Relaxed structures: I41/amd TaBO4(100) on P63/mmc MoTe2(0001)

2 cells of TaBO4(100) on 6 of MoTe2(0001), with [010] along [1-100]; the film is strained by −1.0% and −3.1% in the plane and +1.3% along its normal. The learned potential PET-MAD placed the film on the substrate, for up to three pairs of terminations. DFT then relaxed up to 6 Å on each side of the interface, with the rest of the substrate held and the rest of the film rigid, and the same atoms of each slab alone.

The interface (24 B, 24 Mo, 96 O, 24 Ta and 48 Te atoms), relaxed in r2SCAN+rVV10:
216
Lattice="0 6.1415 0 -10.6375 0 0 0 0 60.48" pbc="T T F"
Te -8.87 1.024 7.482
Te -5.324 1.024 7.482
Te -1.778 1.024 7.482
Te -7.097 4.094 7.482
Te -3.551 4.094 7.482
Te -0.005 4.094 7.482
Mo -7.099 2.048 9.272
Mo -3.553 2.048 9.272
Mo -0.007 2.048 9.272
Mo -8.871 5.119 9.272
Mo -5.326 5.119 9.272
Mo -1.78 5.119 9.272
Te -8.87 1.024 11.066
Te -5.325 1.024 11.066
Te -1.779 1.024 11.066
Te -7.098 4.094 11.066
Te -3.552 4.094 11.066
Te -0.006 4.094 11.066
Te -7.092 2.047 14.543
Te -3.546 2.047 14.543
Te 0 2.047 14.543
Te -8.865 5.118 14.543
Te -5.319 5.118 14.543
Te -1.773 5.118 14.543
Mo -8.865 1.024 16.339
Mo -5.319 1.024 16.339
Mo -1.773 1.024 16.339
Mo -7.092 4.094 16.339
Mo -3.546 4.094 16.339
Mo 0 4.094 16.339
Te -7.092 2.047 18.134
Te -3.546 2.047 18.134
Te 0 2.047 18.134
Te -8.865 5.118 18.134
Te -5.319 5.118 18.134
Te -1.773 5.118 18.134
Te -8.865 1.024 21.663
Te -5.319 1.024 21.663
Te -1.773 1.024 21.663
Te -7.092 4.094 21.663
Te -3.546 4.094 21.663
Te 0 4.094 21.663
Mo -7.092 2.047 23.459
Mo -3.546 2.047 23.459
Mo 0 2.047 23.459
Mo -8.865 5.118 23.459
Mo -5.319 5.118 23.459
Mo -1.773 5.118 23.459
Te -8.865 1.024 25.254
Te -5.319 1.024 25.254
Te -1.773 1.024 25.254
Te -7.092 4.094 25.254
Te -3.546 4.094 25.254
Te 0 4.094 25.254
Te -7.108 2.067 28.711
Te -3.563 2.058 28.716
Te -0.022 2.067 28.717
Te -8.887 5.133 28.711
Te -5.335 5.142 28.716
Te -1.791 5.129 28.717
Mo -8.882 1.038 30.498
Mo -1.792 1.031 30.51
Mo -5.339 1.051 30.514
Mo -7.113 4.115 30.501
Mo -3.564 4.103 30.505
Mo -0.018 4.115 30.517
Te -7.126 2.076 32.298
Te -3.554 2.057 32.312
Te -0.014 2.059 32.281
Te -8.872 5.14 32.307
Te -5.337 5.142 32.278
Te -1.806 5.122 32.307
O -0.604 0.533 35.093
O -5.919 0.57 35.096
O -10.461 3.648 35.095
O -5.138 3.595 35.094
O -9.224 1.63 36.03
O -1.835 2.545 36.041
O -7.154 4.698 36.035
O -3.906 5.613 36.035
B -4.902 0.549 36.089
B -10.222 0.553 36.085
O -3.911 1.626 36.112
O -7.15 2.545 36.104
B -6.157 3.62 36.086
B -0.84 3.624 36.089
O -1.832 4.698 36.106
O -9.229 5.618 36.106
Ta -2.145 0.548 36.243
Ta -7.462 0.553 36.242
Ta -8.917 3.627 36.24
Ta -3.597 3.617 36.243
O -5.743 0.524 37.349
O -0.423 0.575 37.347
O -10.636 3.599 37.348
O -5.318 3.646 37.347
O -2.596 0.545 38.217
O -7.916 0.556 38.216
O -8.463 3.626 38.215
O -3.145 3.618 38.217
Ta -6.187 0.55 39.344
B -3.523 0.55 39.348
B -8.842 0.552 39.348
Ta -0.868 0.551 39.343
O -4.452 1.657 39.342
O -6.609 2.514 39.342
O -1.291 2.513 39.349
Ta -10.192 3.621 39.343
B -7.537 3.622 39.347
Ta -4.874 3.622 39.343
B -2.218 3.62 39.348
O -1.29 4.728 39.343
O -9.77 5.585 39.343
O -9.769 1.659 39.35
O -6.611 4.73 39.351
O -4.45 5.584 39.352
O -7.936 0.553 40.47
O -2.617 0.553 40.47
O -8.444 3.619 40.469
O -3.125 3.619 40.469
O -5.786 0.55 41.353
O -0.468 0.55 41.353
O -10.593 3.622 41.352
O -5.274 3.622 41.352
B -10.196 0.549 42.482
B -4.877 0.549 42.482
Ta -7.522 0.551 42.481
Ta -2.203 0.551 42.481
O -9.27 1.658 42.481
O -3.951 1.658 42.481
O -7.109 2.514 42.481
O -1.79 2.514 42.481
Ta -8.857 3.62 42.481
B -6.183 3.622 42.48
Ta -3.538 3.62 42.481
B -0.864 3.622 42.48
O -7.111 4.729 42.48
O -1.792 4.729 42.48
O -9.268 5.583 42.48
O -3.95 5.583 42.48
O -5.784 0.548 43.61
O -0.466 0.548 43.61
O -10.595 3.623 43.611
O -5.276 3.623 43.611
O -7.933 0.551 44.493
O -2.615 0.551 44.493
O -8.446 3.621 44.495
O -3.127 3.621 44.495
Ta -6.198 0.549 45.622
Ta -0.879 0.549 45.622
B -8.842 0.551 45.622
B -3.523 0.551 45.622
O -9.77 1.659 45.621
O -4.452 1.659 45.621
O -6.609 2.512 45.621
O -1.29 2.512 45.621
Ta -10.181 3.622 45.622
B -7.536 3.62 45.623
Ta -4.863 3.622 45.622
B -2.217 3.62 45.623
O -6.61 4.729 45.622
O -1.291 4.729 45.622
O -9.768 5.585 45.622
O -4.449 5.585 45.622
O -7.936 0.553 46.752
O -2.617 0.553 46.752
O -8.444 3.619 46.751
O -3.125 3.619 46.751
O -5.786 0.55 47.636
O -0.468 0.55 47.636
O -10.593 3.622 47.634
O -5.274 3.622 47.634
B -10.197 0.549 48.757
B -4.878 0.549 48.757
Ta -7.532 0.551 48.762
Ta -2.213 0.551 48.762
O -9.27 1.656 48.756
O -3.951 1.656 48.756
O -7.108 2.515 48.755
O -1.789 2.515 48.755
Ta -8.846 3.62 48.762
B -6.181 3.621 48.756
Ta -3.527 3.62 48.762
B -0.862 3.621 48.756
O -7.109 4.727 48.754
O -1.791 4.727 48.754
O -9.269 5.585 48.754
O -3.95 5.585 48.754
O -5.799 0.549 49.887
O -0.48 0.549 49.887
O -10.579 3.623 49.887
O -5.26 3.623 49.887
O -7.978 0.549 50.76
O -2.659 0.549 50.76
O -8.397 3.621 50.759
O -3.079 3.621 50.759
Ta -6.267 0.549 51.857
Ta -0.948 0.549 51.857
Ta -10.109 3.621 51.857
Ta -4.79 3.621 51.857
B -8.813 0.549 52.038
B -3.494 0.549 52.038
O -9.807 1.627 52.045
O -4.488 1.627 52.045
O -6.569 2.542 52.049
O -1.25 2.542 52.049
B -7.563 3.619 52.04
B -2.245 3.619 52.04
O -9.806 5.613 52.048
O -4.488 5.613 52.048
O -6.569 4.697 52.051
O -1.251 4.697 52.051
O -7.791 0.551 53.027
O -2.472 0.551 53.027
O -8.586 3.62 53.028
O -3.267 3.62 53.028

The strained slab of I41/amd TaBO4(100) alone (24 B, 96 O and 24 Ta atoms), relaxed in r2SCAN+rVV10:
144
Lattice="0 6.1415 0 -10.6375 0 0 0 0 32" pbc="T T F"
O -5.933 0.55 7.035
O -0.615 0.55 7.035
O -10.451 3.62 7.035
O -5.133 3.62 7.035
B -10.226 0.55 8.02
B -4.908 0.55 8.02
O -9.227 1.625 8.005
O -3.909 1.625 8.005
O -7.157 2.545 8.004
O -1.838 2.545 8.004
B -6.158 3.62 8.02
B -0.84 3.62 8.02
O -7.157 4.696 8.004
O -1.838 4.696 8.004
O -9.227 5.616 8.004
O -3.909 5.616 8.004
Ta -7.461 0.55 8.193
Ta -2.143 0.55 8.193
Ta -8.923 3.621 8.193
Ta -3.604 3.621 8.193
O -5.741 0.549 9.293
O -0.422 0.549 9.293
O -5.325 3.621 9.293
O -0.006 3.621 9.293
O -7.918 0.55 10.165
O -2.599 0.55 10.165
O -8.467 3.621 10.165
O -3.148 3.621 10.164
B -8.845 0.55 11.297
Ta -6.189 0.55 11.291
B -3.526 0.55 11.297
Ta -0.87 0.55 11.291
O -9.773 1.658 11.294
O -4.454 1.658 11.294
O -6.612 2.513 11.294
O -1.294 2.513 11.294
Ta -10.197 3.621 11.291
B -7.54 3.62 11.297
Ta -4.878 3.621 11.291
B -2.222 3.62 11.297
O -6.613 4.729 11.296
O -1.294 4.729 11.296
O -9.772 5.584 11.296
O -4.453 5.584 11.296
O -7.939 0.552 12.418
O -2.62 0.552 12.418
O -8.447 3.619 12.417
O -3.128 3.619 12.417
O -5.79 0.55 13.301
O -0.471 0.55 13.301
O -10.596 3.622 13.3
O -5.277 3.622 13.3
B -10.199 0.549 14.43
B -4.88 0.549 14.43
Ta -7.525 0.551 14.429
Ta -2.207 0.551 14.429
O -9.273 1.658 14.429
O -3.954 1.658 14.429
O -7.112 2.514 14.429
O -1.793 2.514 14.429
Ta -8.86 3.62 14.429
B -6.186 3.622 14.428
Ta -3.542 3.62 14.429
B -0.867 3.622 14.428
O -7.114 4.729 14.428
O -1.796 4.729 14.428
O -9.272 5.582 14.428
O -3.953 5.582 14.428
O -5.788 0.548 15.558
O -0.469 0.548 15.558
O -10.598 3.623 15.559
O -5.279 3.623 15.559
O -7.936 0.551 16.441
O -2.618 0.551 16.441
O -8.449 3.621 16.442
O -3.13 3.621 16.442
Ta -6.201 0.549 17.57
Ta -0.882 0.549 17.57
B -8.845 0.551 17.57
B -3.526 0.551 17.57
O -9.774 1.658 17.569
O -4.455 1.658 17.569
O -6.612 2.512 17.569
O -1.294 2.512 17.569
Ta -10.185 3.622 17.57
B -7.54 3.62 17.571
Ta -4.866 3.622 17.57
B -2.221 3.62 17.571
O -6.614 4.729 17.57
O -1.295 4.729 17.57
O -9.771 5.585 17.57
O -4.453 5.585 17.57
O -7.939 0.552 18.7
O -2.62 0.552 18.7
O -8.447 3.619 18.7
O -3.128 3.619 18.7
O -5.79 0.55 19.584
O -0.471 0.55 19.584
O -10.596 3.622 19.582
O -5.277 3.622 19.582
B -10.2 0.549 20.705
B -4.882 0.549 20.705
Ta -7.535 0.55 20.71
Ta -2.216 0.55 20.71
O -9.273 1.656 20.704
O -3.955 1.656 20.704
O -7.111 2.514 20.703
O -1.792 2.514 20.703
Ta -8.849 3.62 20.71
B -6.184 3.621 20.704
Ta -3.53 3.62 20.71
B -0.865 3.621 20.704
O -7.113 4.727 20.702
O -1.794 4.727 20.702
O -9.272 5.585 20.702
O -3.954 5.585 20.702
O -5.802 0.548 21.835
O -0.484 0.548 21.835
O -10.582 3.622 21.835
O -5.263 3.622 21.835
O -7.981 0.548 22.708
O -2.662 0.548 22.708
O -8.401 3.621 22.707
O -3.082 3.621 22.707
Ta -6.27 0.549 23.805
Ta -0.952 0.549 23.805
Ta -10.112 3.621 23.805
Ta -4.793 3.621 23.805
B -8.816 0.549 23.986
B -3.497 0.549 23.986
O -9.81 1.627 23.993
O -4.492 1.627 23.993
O -6.572 2.542 23.997
O -1.253 2.542 23.997
B -7.567 3.619 23.988
B -2.248 3.619 23.988
O -6.573 4.697 23.999
O -1.254 4.697 23.999
O -9.81 5.613 23.996
O -4.491 5.613 23.996
O -7.794 0.551 24.975
O -2.476 0.551 24.975
O -8.589 3.62 24.976
O -3.271 3.62 24.976
